Relaxed point defects in Sc5SiSe5 (C2/m)

Each is one defect in a periodic cell, named by the atoms that it adds and removes. Nearby atoms may have rearranged, and its site needn't be the most stable one. Unless it was free, the lattice is the bulk crystal's, which may come from another functional.

One Se vacancy (Sc30Se29Si6), relaxed in r2SCAN:
65
Lattice="12.2067 0 -0.0116 8.5287 8.1592 -7.2998 -8.5287 8.1592 7.2998" pbc="T T T"
Sc 12.294 8.143 -6.076
Se 18.275 8.197 -6.113
Se 15.902 5.452 -4.867
Se 9.79 8.2 -4.86
Sc 15.795 8.16 -4.917
Se 16.029 10.879 -4.873
Se 7.316 5.502 -3.653
Se 13.419 8.189 -3.659
Se 10.937 5.452 -2.451
Sc 4.931 5.453 -2.403
Se 4.842 8.2 -2.446
Sc 11.044 8.16 -2.401
Se 10.809 10.879 -2.445
Se 4.842 13.557 -2.446
Sc 11.044 13.598 -2.401
Sc 4.669 10.879 -2.247
Se 8.536 2.72 -1.354
Sc 2.367 2.72 -1.277
Sc 8.446 5.466 -1.259
Se 2.477 5.441 -1.205
Sc 2.338 8.143 -1.229
Se 8.563 8.197 -1.205
Sc 2.338 13.615 -1.229
Se 8.563 13.561 -1.205
Se 2.365 10.879 -1.149
Sc 8.533 10.879 -0.952
Sc 6.131 2.72 -0.057
Si 0.014 2.72 0.013
Si 6.11 5.445 -0.011
Sc 12.214 5.432 -0.021
Si -0.007 8.154 0.005
Sc 6.096 8.167 0.004
Si 6.089 10.879 -0.019
Si -0.007 13.604 0.005
Sc 6.096 13.591 0.004
Sc -0.027 10.879 0.051
Sc 9.777 2.72 0.934
Se 3.738 2.72 1.144
Se 9.747 5.402 1.187
Sc 3.766 5.455 1.224
Sc 9.864 8.132 1.241
Se 3.627 8.158 1.199
Se 3.627 13.6 1.199
Sc 9.864 13.625 1.241
Sc 3.736 10.879 1.271
Se 9.774 10.879 1.336
Sc 1.434 2.72 2.241
Se 1.262 5.398 2.44
Sc 7.266 5.439 2.383
Sc 1.172 8.145 2.397
Se 7.373 8.147 2.433
Se 1.25 10.879 2.447
Sc 7.242 10.879 2.426
Sc 1.172 13.612 2.397
Se 4.891 5.409 3.641
Se -1.213 8.096 3.647
Se 4.891 10.879 3.641
Se 2.408 8.147 4.849
Se -3.675 10.879 4.847
Sc -3.597 8.145 4.897
Sc 2.539 10.879 4.856
Sc -0.083 8.132 6.041
Se -6.052 8.158 6.095
Si -2.419 8.154 7.289
Sc 3.685 8.167 7.278
